Relaxed structures: amorphous SiO2/HfO2 with an oxide layer of 75% Ba and 25% Zr

Each slab has the added oxide between SiO2 below and HfO2 above. Learned potentials melted, quenched and relaxed it. DFT then relaxed only its middle, for up to 12 steps.

A slab (Ba6Hf24O106Si24Zr2), relaxed in r2SCAN:
162
Lattice="10.5 0 0 0 10.5 0 0 0 30" pbc="T T F"
O 4.412 6.795 5.441
O 7.144 5.593 5.542
O 6.762 8.245 5.58
O 9.366 8.758 5.589
O 7.743 0.365 5.774
O 1.712 7.989 5.771
O 9.973 4.476 6.023
O 1.966 5.513 5.976
Si 6.051 6.814 5.955
Si 2.872 6.86 6.161
Si 7.913 9.271 6.169
O 7.751 3.126 6.319
Si 8.308 4.665 6.345
O 5.55 1.588 6.45
Si 0.274 8.526 6.408
Si 7.18 1.645 6.649
Si 0.908 4.649 6.882
O 0.64 10.018 6.9
O 3.124 0.401 7.001
O 1.903 3.441 7.405
Si 4.538 0.977 7.568
O 5.881 6.712 7.567
O 10.245 7.582 7.608
O 8.402 5.485 7.742
O 3.268 7.054 7.739
O 7.734 9.245 7.818
Si 1.796 0.036 7.871
O 4.245 4.676 7.943
O 7.498 1.3 8.227
O 0.429 5.288 8.315
Si 4.544 6.226 8.325
Si 3.195 3.532 8.417
Si 9.655 6.299 8.393
O 5.365 10.351 8.418
O 4.045 2.17 8.526
O 1.057 1.199 8.765
Si 6.973 10.341 8.776
O 2.264 9.379 8.916
O 4.971 6.522 9.835
O 2.776 4.069 9.879
O 9.282 6.327 9.944
Ba 7.982 3.428 10.066
Si 0.528 1.284 10.327
Si 1.725 9.039 10.445
O 7.021 10.26 10.376
O 9.469 1.38 10.498
O 5.994 2.211 10.577
O 0.65 7.823 10.635
O 1.058 10.391 11.045
Si 10.408 6.473 11.134
O 4.441 0.142 11.213
O 1.189 2.53 11.167
Si 5.955 0.803 11.256
Si 1.954 3.948 11.262
O 0.899 5.212 11.293
Si 5.481 6.775 11.348
O 2.898 8.533 11.412
O 7.018 6.313 11.662
O 5.432 8.308 11.796
Si 4.174 9.297 12.066
O 4.439 5.931 12.191
O 8.043 3.038 12.483
O 9.519 6.538 12.476
O 2.862 3.985 12.597
O 6.383 0.637 12.825
Si 7.958 6.441 13.02
Ba 8.993 0.595 13.087
O 5.428 3.739 13.332
Si 4.149 4.775 13.275
Si 7.061 3.635 13.564
O 3.898 9.53 13.63
O 7.592 5.148 13.926
O 7.787 7.683 14.014
Zr 5.194 0.367 14.612
O 3.881 5.489 14.669
Ba 1.959 7.613 14.791
O 7.157 2.692 14.906
O 10.181 9.333 14.88
Hf 9.021 8.005 15.594
O 6.14 9.632 15.586
O 4.029 1.386 15.781
O 10.262 6.478 15.777
O 9.617 3.296 15.995
Si 8.062 2.928 16.289
Ba 5.335 7.436 16.501
Ba 4.574 3.722 16.556
O 1.975 4.539 16.916
O 7.818 1.489 16.998
Hf 0.036 4.82 17
O 2.899 8.262 16.989
O 7.398 4.181 17.057
O 7.982 8.165 17.248
Ba 1.914 1.094 17.525
O 9.278 5.562 18.442
O 4.037 5.682 18.47
O 0.599 9.471 18.533
O 0.536 3.369 18.601
O 5.968 9.712 18.721
Zr 7.082 1.083 18.805
O 5.999 2.901 18.775
O 1.213 6.36 18.807
Hf 2.201 8.26 18.817
O 6.588 6.371 18.94
O 3.305 2.75 18.983
Hf 7.57 4.497 19.139
Hf 2.359 4.581 19.063
Hf 7.465 8.286 19.16
O 3.121 10.136 19.344
O 8.416 2.495 19.486
O 8.401 10.209 19.555
Hf 4.921 6.219 20.244
O 3.713 7.835 20.16
Hf 10.149 2.939 20.344
Hf 10.223 6.233 20.259
O 9.021 7.862 20.283
Hf 4.721 9.664 20.337
Hf 10.222 9.697 20.289
Hf 4.761 2.958 20.354
O 0.505 1.075 20.7
O 5.743 1.056 20.685
O 3.642 4.652 20.725
O 8.926 4.658 20.686
O 6.186 4.501 20.773
O 1.003 4.558 20.796
O 0.973 8.082 20.801
O 6.145 8.093 20.824
O 10.203 2.807 22.448
O 10.201 6.305 22.448
O 10.201 9.806 22.448
O 4.949 2.808 22.472
O 4.948 6.307 22.471
O 4.948 9.806 22.472
O 2.231 2.8 22.657
O 7.476 2.809 22.656
O 2.23 6.302 22.655
O 7.475 6.306 22.656
O 2.231 9.802 22.658
O 7.473 9.807 22.658
Hf 1.116 1.051 22.936
Hf 1.116 4.551 22.933
Hf 1.115 8.052 22.933
Hf 6.361 1.058 22.953
Hf 6.361 4.557 22.954
Hf 6.361 8.056 22.953
Hf 8.953 2.806 24.036
Hf 8.953 6.305 24.035
Hf 8.952 9.806 24.036
Hf 3.696 2.8 24.055
Hf 3.695 6.301 24.053
Hf 3.696 9.801 24.055
O 4.991 1.055 24.428
O 10.243 1.056 24.404
O 4.991 4.555 24.429
O 10.246 4.553 24.404
O 4.991 8.053 24.428
O 10.245 8.056 24.403
O 2.548 1.051 24.476
O 7.805 1.059 24.471
O 2.548 4.551 24.471
O 7.806 4.558 24.472
O 2.548 8.05 24.471
O 7.806 8.056 24.47

A slab (Ba6Hf24O106Si24Zr2), relaxed in r2SCAN:
162
Lattice="10.5 0 0 0 10.5 0 0 0 30" pbc="T T F"
O 4.008 6.889 5.497
O 0.987 2.714 5.635
O 1.86 5.415 5.623
O 1.375 8.033 5.681
O 0.278 0.039 5.828
O 5.607 4.732 5.867
O 6.736 7.254 5.882
O 9.162 8.438 6.035
Si 2.464 6.873 6.094
O 5.872 1.86 6.218
Si 5.41 6.345 6.191
Si 0.933 4.253 6.257
Si 0.179 8.973 6.334
O 9.908 4.815 6.362
Si 1.073 1.298 6.487
O 6.916 9.828 6.481
O 2.594 0.757 6.708
Si 6.163 3.413 6.685
O 7.766 3.491 6.703
Si 7.649 8.38 6.673
Si 6.219 0.589 7.215
Si 8.824 4.387 7.503
O 2.664 7.051 7.714
O 1.383 4.031 7.786
O 5.21 6.527 7.79
O 4.829 0.07 7.911
O 0.377 8.959 7.933
O 0.527 1.597 8.017
Si 3.307 0.58 8.163
O 5.564 3.476 8.185
O 8.032 5.595 8.183
O 7.292 1.156 8.327
O 7.77 8.082 8.283
Si 3.836 6.4 8.641
O 9.531 3.603 8.743
O 3.392 2.081 8.785
Si 0.557 3.048 8.765
O 3.46 4.846 8.764
Si 4.21 3.451 9.049
O 2.446 10.055 9.125
Si 8.051 6.826 9.207
Si 0.738 9.667 9.325
O 9.824 10.499 9.646
Si 8.224 0.696 9.717
O 9.444 6.888 10.001
O 4.17 7.032 10.088
O 1.125 3.335 10.259
O 6.884 6.638 10.274
O 7.307 9.985 10.385
O 0.941 8.55 10.523
O 4.49 3.267 10.625
O 8.293 1.937 10.674
Si 5.504 6.958 11.047
Si 0.076 7.274 11.093
O 1.017 5.936 11.215
Si 1.057 4.332 11.586
O 5.573 8.45 11.698
Si 6.668 9.69 11.831
Si 3.581 2.712 11.863
O 2.735 1.403 11.994
Ba 7.711 3.744 12.142
O 5.452 5.738 12.068
O 2.623 4.078 12.266
O 5.673 0.369 12.381
O 9.948 7.708 12.505
O 10.428 3.899 12.6
O 7.778 9.263 12.896
Ba 3.113 9.437 12.87
O 4.765 2.819 13.009
Si 5.63 1.506 13.606
Zr 4.181 5.198 13.566
Si 9.207 8.754 13.593
O 3.492 6.94 13.748
O 10.059 10.068 13.912
O 7.108 1.927 13.966
Ba 0.749 1.783 14.148
O 6.038 4.75 14.614
O 4.677 0.885 14.723
O 8.777 7.917 14.893
O 2.521 9.809 15.41
O 3.691 4.616 15.493
Ba 8.028 0.443 15.912
Si 5.226 4.367 16.022
Ba 8.127 5.954 16.171
O 9.882 2.165 16.313
Ba 3.404 7.471 16.304
Zr 3.566 0.568 16.408
O 2.123 2.098 16.526
O 5.568 2.92 16.685
O 5.631 5.702 16.915
O 4.997 9.525 16.875
Hf 0.598 2.094 17.803
O 1.838 0.233 18.284
O 6.953 0.684 18.403
O 10.27 4.241 18.351
O 9.777 0.463 18.488
O 4.367 0.909 18.5
O 7.186 4.211 18.517
O 1.711 7.635 18.457
O 9.673 7.609 18.546
O 6.935 7.659 18.48
Hf 5.799 2.479 18.736
O 4.508 4.181 18.748
O 4.453 7.553 18.691
Hf 5.704 9.384 18.731
Hf 5.798 5.89 18.978
Hf 0.413 6.005 18.967
Hf 0.518 9.326 18.963
O 1.993 2.506 19.636
Hf 3.038 0.685 20.006
Hf 8.373 0.696 20.021
Hf 8.495 4.041 20.061
O 2.024 5.71 20.07
Hf 3.102 7.628 20.112
Hf 8.26 7.715 20.079
Hf 3.19 4.015 20.182
O 7.195 2.414 20.261
O 7.223 9.458 20.256
O 7.296 5.909 20.366
O 1.917 9.368 20.409
O 4.434 9.461 20.411
O 9.684 2.388 20.504
O 9.784 5.87 20.55
O 9.732 9.362 20.55
O 4.455 2.341 20.579
O 4.48 5.923 20.622
O 3.318 0.635 22.215
O 8.569 0.638 22.204
O 3.318 4.134 22.215
O 8.572 4.14 22.201
O 3.314 7.642 22.216
O 8.568 7.649 22.201
O 0.6 0.639 22.407
O 5.846 0.636 22.409
O 0.6 4.136 22.403
O 5.846 4.139 22.401
O 0.597 7.641 22.408
O 5.844 7.639 22.402
Hf 4.733 2.387 22.695
Hf 9.985 2.387 22.686
Hf 4.732 5.888 22.696
Hf 9.987 5.888 22.684
Hf 4.729 9.388 22.698
Hf 9.984 9.391 22.689
Hf 2.07 0.636 23.801
Hf 7.324 0.637 23.792
Hf 2.069 4.134 23.799
Hf 7.322 4.139 23.786
Hf 2.068 7.638 23.802
Hf 7.321 7.639 23.788
O 0.922 2.388 24.223
O 3.366 2.384 24.172
O 6.177 2.392 24.217
O 8.617 2.39 24.157
O 0.924 5.885 24.217
O 3.367 5.886 24.172
O 6.178 5.89 24.215
O 8.619 5.891 24.154
O 0.922 9.389 24.222
O 3.365 9.387 24.177
O 6.176 9.386 24.221
O 8.617 9.391 24.164

A slab (Ba6Hf24O106Si24Zr2), relaxed in r2SCAN:
162
Lattice="10.5 0 0 0 10.5 0 0 0 30" pbc="T T F"
O 7.545 0.778 5.482
O 10.329 0.141 5.598
O 1.851 8.677 5.71
O 4.796 1.503 5.826
O 2.401 5.958 5.928
O 2.276 0.732 5.976
O 6.737 3.185 5.994
Si 8.825 0.057 6.211
Si 6.364 1.635 6.239
O 4.416 7.71 6.211
O 8.548 8.969 6.206
Si 1.202 10.078 6.303
O 6.147 5.694 6.406
Si 2.773 7.508 6.363
O 2.776 3.269 6.486
Si 3.366 1.736 6.593
O 0.393 4.509 6.942
Si 2.027 4.667 6.896
Si 6.69 4.343 7.107
O 9.346 6.672 7.147
Si 5.548 6.995 7.168
Si 8.456 7.984 7.471
O 8.212 4.478 7.649
O 8.913 0.657 7.743
O 6.854 7.806 7.679
O 6.475 1.238 7.821
Si 9.656 5.201 7.758
O 0.888 9.844 7.894
O 2.497 7.604 7.963
O 3.584 1.217 8.108
O 5.593 3.934 8.249
O 2.55 5.073 8.384
O 4.798 6.534 8.528
Si 7.773 1.135 8.805
O 9.142 8.653 8.776
Si 3.217 6.475 8.874
Si 0.05 9.358 9.196
O 10.115 5.268 9.305
Si 4.016 1.323 9.68
O 8.582 2.156 9.79
Si 5.649 3.904 9.893
O 7.622 0.038 10.043
O 5.146 2.402 10.131
O 10.252 0.103 10.208
O 0.743 8.243 10.16
O 4.599 10.411 10.213
O 7.118 4.281 10.386
O 2.921 6.546 10.429
O 2.7 1.732 10.495
O 0.808 3.412 10.538
O 4.815 5.001 10.745
Si 8.92 0.847 10.815
Si 10.383 4.693 10.786
Ba 7.088 7.766 10.764
Si 1.963 2.771 11.474
Si 3.499 5.503 11.538
O 0.585 5.941 11.543
Si 0.272 7.553 11.593
O 3.254 8.885 11.741
O 9.208 4.271 11.788
Si 4.503 9.93 11.782
O 2.803 4.12 11.949
Si 7.592 4.452 11.971
O 9.299 7.965 12
O 8.96 1.007 12.372
O 5.743 9.062 12.371
O 7.215 5.899 12.5
O 1.466 2.167 12.826
O 4.286 0.521 12.94
O 7.079 3.253 12.899
O 3.506 6.433 12.874
O 1.242 7.943 12.862
Si 2.87 7.965 13.018
Ba 0.742 0.08 13.8
Zr 8.005 1.975 14.138
O 3.218 8.677 14.405
Hf 5.269 9.936 14.441
Ba 8.231 7.01 14.545
O 7.065 0.288 14.556
Ba 1.553 4.05 14.56
O 9.933 2.231 14.891
O 6.038 8.27 15.384
O 9.386 5.154 15.837
O 7.607 2.714 15.94
O 0.55 7.442 15.946
O 4.574 0.158 16.082
O 3.096 2.884 16.095
O 1.754 10.416 16.144
Hf 9.418 3.204 16.649
Zr 2.125 8.473 16.584
O 3.864 7.358 16.669
Si 5.468 7.664 16.788
Hf 3.189 1.262 17.065
O 6.34 6.338 17.105
O 0.791 4.245 17.323
Hf 10.446 6.054 17.38
Ba 6.926 0.492 17.527
Ba 3.455 5.017 17.803
O 5.64 8.698 18.035
O 9.49 1.709 18.067
O 1.524 6.919 18.333
O 8.674 4.114 18.362
O 1.899 9.419 18.439
O 9.073 9.542 18.39
O 1.746 1.614 18.511
O 5.651 4.156 18.523
O 4.556 1.592 18.561
O 9.02 6.723 18.621
Hf 7.19 5.415 18.767
Hf 0.207 0.167 18.852
O 7.147 1.715 19.771
O 3.809 6.937 19.761
Hf 8.821 2.747 19.938
Hf 5.42 2.785 19.892
Hf 2.148 8.074 19.95
Hf 8.654 8.295 19.891
O 6.903 6.94 20.006
Hf 5.316 8.249 20
Hf 1.585 2.839 20.08
O 3.449 3.681 20.328
O 0.014 1.425 20.412
O 0.107 4.079 20.408
O 0.13 9.088 20.392
O 7.223 4.164 20.504
O 3.624 9.391 20.49
O 7.062 9.415 20.454
O 1.839 2.873 22.106
O 5.34 2.872 22.103
O 8.843 2.874 22.101
O 1.832 8.124 22.098
O 5.341 8.123 22.098
O 8.851 8.124 22.098
O 5.341 0.148 22.294
O 1.839 0.151 22.293
O 8.842 0.151 22.29
O 1.838 5.399 22.294
O 5.339 5.397 22.295
O 8.84 5.4 22.29
Hf 0.088 4.282 22.586
Hf 3.587 4.283 22.588
Hf 7.09 4.284 22.585
Hf 0.09 9.532 22.584
Hf 3.588 9.537 22.582
Hf 7.093 9.535 22.58
Hf 1.839 1.617 23.688
Hf 5.341 1.619 23.685
Hf 8.842 1.618 23.683
Hf 1.837 6.871 23.683
Hf 5.34 6.87 23.682
Hf 8.842 6.87 23.681
O 3.586 8.163 24.05
O 7.093 8.163 24.05
O 0.09 0.467 24.111
O 3.59 0.471 24.109
O 7.091 0.47 24.108
O 0.086 2.91 24.06
O 3.59 2.913 24.061
O 7.092 2.912 24.056
O 0.087 5.718 24.11
O 3.588 5.724 24.11
O 7.09 5.722 24.109
O 0.091 8.162 24.061

A slab (Ba6Hf24O106Si24Zr2), relaxed in r2SCAN:
162
Lattice="10.5 0 0 0 10.5 0 0 0 30" pbc="T T F"
O 3.939 5.173 5.521
O 6.318 6.711 5.498
O 8.316 8.392 5.677
O 9.181 1.003 5.818
O 1.421 1.264 5.752
O 1.202 4.577 5.817
O 3.978 0.631 5.953
O 8.992 4.563 6.015
O 10.44 6.802 6.024
O 5.67 9.144 5.985
O 0.269 9.429 5.953
O 6.534 1.057 6.177
Si 5.37 5.598 6.19
Si 0.126 0.5 6.336
O 6.305 4.277 6.346
Si 6.825 8.054 6.26
Si 2.709 4.539 6.409
Si 9.786 8.22 6.383
Si 10.389 5.257 6.497
Si 5.329 0.082 6.627
Si 2.78 1.459 6.621
O 3.137 3.019 6.706
Si 7.97 1.132 6.9
Si 7.769 4.099 7.005
O 8.038 2.604 7.535
O 4.993 6.322 7.591
O 2.613 5.385 7.793
O 0.086 0.824 7.948
O 7.034 8.044 7.888
O 9.595 8.329 7.999
O 8.042 10.459 8.012
O 2.591 0.856 8.122
O 10.423 5.112 8.132
O 5.168 0.045 8.25
O 7.86 4.992 8.354
Si 3.793 6.082 8.634
Si 8.206 8.943 8.577
Si 1.27 0.757 9.049
Si 9.235 4.966 9.224
O 3.176 7.418 9.312
O 4.43 5.179 9.846
Si 5.21 10.473 9.845
O 0.997 9.913 9.871
O 1.407 1.984 10.108
O 8.05 8.63 10.145
O 9.493 3.687 10.155
O 9.161 6.271 10.215
O 6.663 0.536 10.299
O 4.934 8.974 10.375
O 4.074 0.784 10.694
Si 3.649 8.06 10.73
O 6.615 6.379 10.806
Si 8.011 7.173 10.915
Si 5.202 5.677 11.217
O 2.41 8.694 11.542
Si 1.072 9.584 11.455
Si 1.548 1.986 11.714
O 4.199 6.914 11.722
Si 7.19 0.986 11.757
O 8.392 2.042 11.786
Si 9.333 3.398 11.76
O 10.192 9.007 11.988
O 1.249 0.484 12.269
Si 4.194 1.082 12.311
O 0.391 2.959 12.299
O 3.018 2.302 12.398
O 5.798 1.577 12.456
O 5.261 4.726 12.465
O 8.188 7.615 12.496
O 7.744 10.22 12.615
O 8.809 4.555 12.652
Si 8.875 9.051 12.958
O 4.005 10.459 13.436
Ba 2.979 5.459 13.739
Ba 7.153 5.513 14.224
O 1.846 7.674 14.2
O 9.284 9.284 14.473
Hf 3.1 8.818 14.949
Ba 6.194 1.217 15.032
Ba 0.428 1.65 14.993
O 4.472 7.279 15.308
O 6.868 3.449 15.672
O 2.102 10.416 15.669
O 9.855 3.798 15.868
O 8.684 1.057 16.024
O 8.198 7.444 16.086
O 2.744 5.165 16.244
Zr 8.711 9.498 16.483
O 6.684 9.783 16.52
Ba 0.185 6.228 16.56
Zr 8.38 3.094 16.873
O 2.688 8.256 16.977
Hf 3.773 6.543 17.137
O 10.468 9.2 17.577
O 5.525 5.676 17.737
Hf 7.166 6.938 17.694
Hf 1.912 10.136 17.705
O 1.196 1.554 17.768
O 8.257 5.208 17.794
O 3.846 0.331 17.931
Ba 3.353 2.987 18.1
O 6.531 1.716 18.169
Hf 5.718 10.383 18.159
O 5.592 8.305 18.449
O 9.081 2.042 18.571
O 8.228 8.508 18.643
O 0.059 5.162 18.91
O 3.243 5.536 18.967
O 1.277 7.434 19.61
Hf 0.344 1.768 19.701
Hf 10.302 8.741 19.724
O 1.247 10.325 19.672
Hf 8.734 5.123 19.801
O 7.069 6.427 19.795
O 6.995 3.815 19.887
Hf 5.283 5.187 19.904
Hf 7.613 1.845 19.954
O 1.581 3.325 19.961
Hf 1.569 5.421 20.101
O 6.446 10.379 20.051
Hf 6.434 8.303 20.276
O 9.292 0.228 20.452
O 4.317 3.612 20.498
O 9.382 7.004 20.538
O 9.377 3.308 20.562
O 4.732 7.085 20.565
O 0.341 1.766 22.087
O 5.591 1.766 22.089
O 0.341 5.275 22.085
O 5.591 5.271 22.089
O 0.343 8.773 22.086
O 5.592 8.772 22.089
O 3.064 1.776 22.283
O 8.313 1.777 22.282
O 3.064 5.275 22.284
O 8.312 5.276 22.281
O 3.064 8.775 22.282
O 8.315 8.774 22.282
Hf 4.179 0.025 22.572
Hf 9.429 0.025 22.57
Hf 4.178 3.526 22.575
Hf 9.427 3.527 22.572
Hf 4.179 7.027 22.572
Hf 9.429 7.025 22.57
Hf 1.593 1.772 23.671
Hf 6.844 1.773 23.673
Hf 1.592 5.274 23.671
Hf 6.844 5.274 23.673
Hf 1.593 8.774 23.671
Hf 6.845 8.774 23.672
O 0.3 0.025 24.043
O 5.551 0.026 24.045
O 0.301 3.526 24.041
O 5.551 3.524 24.047
O 0.3 7.027 24.043
O 5.551 7.028 24.045
O 2.741 0.024 24.096
O 7.992 0.024 24.095
O 2.741 3.524 24.099
O 7.992 3.526 24.099
O 2.741 7.024 24.097
O 7.992 7.023 24.097

A slab (Ba6Hf24O106Si24Zr2), relaxed in r2SCAN:
162
Lattice="10.5 0 0 0 10.5 0 0 0 30" pbc="T T F"
O 1.486 5.811 5.38
O 2.027 2.975 5.636
O 1.448 0.438 5.674
O 0.643 8.482 5.737
O 9.312 0.175 6.055
O 3.98 1.221 6.051
O 10.128 4.132 6.133
Si 1.259 4.335 6.094
O 6.756 0.891 6.217
Si 1.515 7.2 6.289
O 5.111 9.277 6.298
Si 0.287 9.986 6.296
Si 2.407 1.551 6.37
O 3.102 7.544 6.503
Si 5.26 0.381 6.622
Si 8.188 0.898 7.029
Si 4.492 8.036 7.181
O 7.865 5.227 7.31
O 8.543 2.497 7.356
Si 9.067 4.085 7.388
O 5.612 6.841 7.377
O 1.867 4.511 7.597
O 0.76 6.857 7.696
O 0.387 9.993 7.919
O 2.063 1.444 8
O 5.217 0.581 8.223
Si 6.961 6.324 8.175
O 8.077 10.421 8.374
Si 0.943 5.465 8.517
O 10.018 4.666 8.639
O 7.754 7.709 8.608
O 4.125 8.691 8.638
Si 0.948 0.635 8.92
Si 4.861 9.972 9.331
Si 7.771 9.152 9.376
O 10.286 1.626 9.514
O 6.615 5.426 9.509
O 1.806 5.898 9.845
O 6.27 9.426 9.967
O 1.7 10.398 10.077
O 8.308 3.36 10.163
O 8.772 8.968 10.638
Si 9.522 2.402 10.723
Si 7.213 4.458 10.682
O 4.122 10.405 10.705
O 2.763 2.199 10.945
Si 2.699 0.67 11.085
O 10.292 6.065 11.2
Si 1.266 6.702 11.164
O 1.175 8.302 11.248
O 5.995 3.684 11.41
O 0.087 3.287 11.589
O 8.856 1.364 11.787
O 7.861 5.417 11.814
Ba 3.457 4.204 12.056
O 5.902 1.187 12.196
Si 8.763 8.842 12.287
Si 9.255 5.919 12.421
O 2.201 6.345 12.439
O 4.116 8.153 12.438
O 2.143 0.062 12.515
Si 1.143 9.258 12.578
Zr 5.42 9.773 12.658
Si 6.033 2.664 12.76
O 7.275 9.085 12.771
O 10.097 9.677 12.788
O 9.107 7.398 13.013
Si 0.277 3.527 13.202
Si 8.579 1.688 13.38
O 7.52 2.939 13.406
Si 3.103 7.402 13.443
O 9.901 4.924 13.528
O 4.963 3.138 13.828
O 1.794 8.421 13.825
O 1.695 3.588 13.857
O 9.944 2.358 13.985
O 8.113 0.552 14.359
O 4.857 10.055 14.416
O 3.73 6.677 14.685
Ba 2.711 0.739 15.324
O 0.284 0.053 15.761
Ba 6.433 3.984 15.979
Zr 8.977 0.467 16.234
Ba 5.372 8.23 16.219
Ba 10.334 4.09 16.346
Ba 0.371 8.07 16.267
O 8.322 5.612 16.713
O 8.398 2.379 16.758
O 2.965 9.232 16.765
O 8.27 9.226 16.762
O 1.676 4.058 18.442
O 6.982 0.537 18.541
O 9.49 0.531 18.474
O 1.725 0.72 18.487
O 6.917 4.001 18.498
O 4.184 4.055 18.541
O 1.661 7.365 18.455
O 6.901 7.568 18.483
O 4.206 0.675 18.565
O 4.202 7.438 18.565
O 9.483 7.551 18.585
O 9.455 4.04 18.676
Hf 8.15 5.828 18.708
Hf 2.914 9.377 18.718
Hf 8.124 2.302 18.88
Hf 8.127 9.246 18.857
Hf 2.896 2.333 19.04
Hf 2.901 5.786 18.995
Hf 0.302 0.553 20.047
Hf 5.577 0.527 20.078
Hf 0.298 4.071 20.145
Hf 5.583 4.058 20.085
Hf 0.308 7.521 20.095
Hf 5.562 7.54 20.093
O 1.399 9.297 20.129
O 6.662 2.301 20.339
O 6.672 5.791 20.251
O 6.679 9.276 20.332
O 1.443 2.336 20.414
O 1.482 5.766 20.412
O 9.414 2.252 20.518
O 9.435 5.812 20.518
O 4.166 9.303 20.469
O 9.417 9.323 20.521
O 4.157 2.328 20.582
O 4.157 5.772 20.57
O 5.312 0.545 22.222
O 0.059 0.554 22.21
O 5.316 4.047 22.22
O 0.061 4.052 22.214
O 0.063 7.548 22.215
O 5.316 7.539 22.225
O 2.785 0.54 22.406
O 8.032 0.555 22.414
O 2.786 4.039 22.408
O 8.034 4.057 22.419
O 2.79 7.538 22.413
O 8.034 7.551 22.417
Hf 3.902 2.291 22.7
Hf 9.147 2.304 22.699
Hf 3.904 5.788 22.703
Hf 9.149 5.803 22.703
Hf 3.902 9.291 22.704
Hf 9.147 9.304 22.697
Hf 1.312 0.542 23.794
Hf 6.563 0.55 23.808
Hf 1.313 4.04 23.797
Hf 6.563 4.05 23.81
Hf 1.314 7.54 23.799
Hf 6.565 7.547 23.812
O 0.02 2.3 24.17
O 2.461 2.288 24.221
O 5.269 2.299 24.177
O 7.712 2.301 24.23
O 0.018 5.798 24.176
O 2.458 5.787 24.222
O 5.266 5.791 24.185
O 7.711 5.803 24.236
O 0.016 9.303 24.168
O 2.457 9.29 24.222
O 5.266 9.297 24.183
O 7.709 9.301 24.227

A slab (Ba6Hf24O106Si24Zr2), relaxed in r2SCAN:
162
Lattice="10.5 0 0 0 10.5 0 0 0 30" pbc="T T F"
O 1.109 0.936 5.435
O 3.78 10.468 5.356
O 9.047 0.356 5.645
O 6.567 9.819 5.615
O 8.426 7.992 5.773
Si 2.573 0.771 6.115
Si 8.095 9.594 6.147
Si 10.237 1.318 6.27
O 10.096 2.97 6.28
O 6.473 6.124 6.272
Si 5.128 10.182 6.28
O 3.135 2.263 6.454
O 8.878 5.301 6.519
Si 7.968 6.648 6.629
O 5.051 3.951 6.799
O 5.435 1.147 6.962
Si 9.962 4.317 7.242
O 4.681 8.892 7.165
Si 4.541 2.48 7.25
Si 5.628 5.337 7.422
O 0.673 5.413 7.521
O 2.347 10.496 7.551
O 10.433 0.871 7.824
O 8.275 9.634 7.76
O 2.32 7.533 7.94
O 4.578 6.407 8.03
O 7.896 7.128 8.198
Si 3.906 7.888 8.179
Si 0.96 6.769 8.415
O 10.276 7.886 8.403
O 6.603 4.826 8.621
Si 1.273 0.52 8.655
O 9.624 3.639 8.689
Si 8.754 8.41 8.711
O 4.354 2.448 8.857
O 1.75 1.939 9.331
O 3.927 8.578 9.656
O 1.437 9.878 9.799
O 1.13 6.267 9.902
Si 3.236 2.038 9.958
Ba 6.486 0.617 10.107
O 3.752 0.524 10.22
Si 6.73 5.016 10.225
O 8.428 8.808 10.23
Si 9.279 3.461 10.269
Si 2.947 9.617 10.441
O 8.581 1.992 10.486
O 8.261 4.69 10.663
O 6.318 6.471 10.731
O 5.814 3.895 10.919
O 3.398 2.99 11.23
O 10.321 3.329 11.517
Si 8.037 8.893 11.843
O 6.404 8.703 11.919
Si 4.882 3.12 12.001
O 2.889 9.49 12.014
Ba 1.934 5.607 12.117
Si 5.662 7.177 12.081
O 5.556 1.705 12.244
O 4.119 7.065 12.241
O 8.272 10.444 12.198
Hf 9.633 1.487 12.306
O 0.726 0.421 12.533
O 8.783 7.88 12.816
O 0.822 8.273 12.785
Si 1.637 9.659 13.04
O 4.649 4.062 13.271
O 6.396 6.555 13.4
Ba 8.318 4.772 13.82
Si 10.139 7.715 13.778
O 10.379 6.144 13.943
O 8.794 2 14.012
O 2.125 3.927 14.205
Ba 6.254 0.624 14.485
O 2.141 9.789 14.539
Si 3.644 3.882 14.62
O 10.12 8.54 15.136
Zr 5.472 6.54 15.208
O 4.271 2.523 15.286
O 3.974 5.263 15.455
Si 9.278 2.008 15.676
O 10.389 0.875 15.84
O 9.512 3.582 15.899
O 6.911 5.634 15.972
O 5.218 8.403 15.963
Zr 1.046 9.731 16.242
Ba 1.024 5.348 16.268
O 7.945 1.48 16.509
O 5.219 0.428 16.83
O 2.335 0.415 17.13
Hf 3.626 1.821 17.082
Si 5.524 9.391 17.218
O 2.468 3.469 17.27
O 1.765 8.063 17.29
O 7.138 9.244 17.516
Ba 7.83 4.177 17.966
Hf 8.222 0.707 18.465
O 4.616 9.043 18.544
O 9.588 2.138 18.609
O 9.043 6.418 18.694
O 9.627 9.569 18.675
O 4.362 2.688 18.754
O 3.626 6.045 18.993
Hf 2.709 8.053 19.022
O 0.894 4.906 19.14
Hf 8.084 8.137 19.08
Hf 2.714 4.041 19.164
O 6.967 1.944 19.329
O 2.006 9.796 19.736
O 6.424 7.418 19.878
O 7.256 9.913 19.97
O 1.82 2.538 20.087
O 6.339 4.506 20.062
O 1.166 7.481 20.202
Hf 10.436 2.564 20.35
Hf 10.242 6.041 20.272
Hf 5.478 2.648 20.392
Hf 5.097 5.998 20.418
Hf 0.246 9.454 20.424
Hf 5.403 9.485 20.476
O 9.713 0.731 20.895
O 4.599 0.757 20.862
O 3.96 4.226 20.936
O 9.411 4.257 20.904
O 4.072 7.884 20.922
O 9.223 7.898 20.862
O 0.089 2.522 22.553
O 5.343 2.522 22.559
O 0.093 6.018 22.552
O 5.342 6.023 22.56
O 0.092 9.519 22.553
O 5.345 9.519 22.558
O 8.063 2.523 22.747
O 8.065 6.025 22.747
O 8.067 9.523 22.747
O 2.817 2.524 22.756
O 2.815 6.025 22.754
O 2.814 9.526 22.755
Hf 3.931 0.774 23.047
Hf 9.18 0.774 23.035
Hf 3.931 4.276 23.044
Hf 9.179 4.274 23.033
Hf 3.929 7.776 23.046
Hf 9.181 7.774 23.034
Hf 1.344 2.523 24.14
Hf 6.597 2.521 24.141
Hf 1.343 6.021 24.14
Hf 6.598 6.024 24.141
Hf 1.342 9.522 24.141
Hf 6.599 9.52 24.141
O 0.051 0.773 24.509
O 5.305 0.772 24.516
O 0.05 4.274 24.508
O 5.303 4.276 24.516
O 0.049 7.773 24.509
O 5.303 7.778 24.516
O 2.49 0.774 24.57
O 7.746 0.772 24.563
O 2.491 4.274 24.568
O 7.744 4.274 24.56
O 2.489 7.774 24.569
O 7.746 7.772 24.564
